Relaxed crystal structures

YBeSi (P63/mmc), relaxed in r2SCAN:
{"group": "P6_3/mmc", "cell": {"a": 3.875, "c": 8.09}, "sites": [["Y", "2a", 0, 0, 0], ["Be", "2c", "1/3", "2/3", 0.25], ["Si", "2d", "1/3", "2/3", 0.75]]}

YGaSi (P-6m2), relaxed in r2SCAN:
{"group": "P-6m2", "cell": {"a": 4.096, "c": 4.045}, "sites": [["Y", "1a", 0, 0, 0], ["Ga", "1d", "1/3", "2/3", 0.5], ["Si", "1f", "2/3", "1/3", 0.5]]}

YBeSi (P-6m2), relaxed in r2SCAN:
{"group": "P-6m2", "cell": {"a": 3.878, "c": 4.046}, "sites": [["Y", "1a", 0, 0, 0], ["Be", "1d", "1/3", "2/3", 0.5], ["Si", "1f", "2/3", "1/3", 0.5]]}

Y2BeSi3 (P6/mmm), relaxed in r2SCAN:
{"group": "P6/mmm", "cell": {"a": 7.824, "c": 4.077}, "sites": [["Y", "1a", 0, 0, 0], ["Y", "3f", 0.5, 0, 0], ["Be", "2d", "1/3", "2/3", 0.5], ["Si", "6m", 0.1721, 0.3442, 0.5]]}

YGaSi (Cmcm), relaxed in r2SCAN:
{"group": "Cmcm", "cell": {"a": 4.009, "b": 10.213, "c": 5.753}, "sites": [["Y", "4c", 0, 0.3112, 0.25], ["Ga", "4a", 0, 0, 0], ["Si", "4c", 0, 0.6024, 0.25]]}

YBeSi (I41md), relaxed in r2SCAN:
{"group": "I4_1md", "cell": {"a": 3.946, "c": 13.489}, "sites": [["Y", "4a", 0, 0, 0], ["Be", "4a", 0, 0, 0.5829], ["Si", "4a", 0, 0, 0.4167]]}
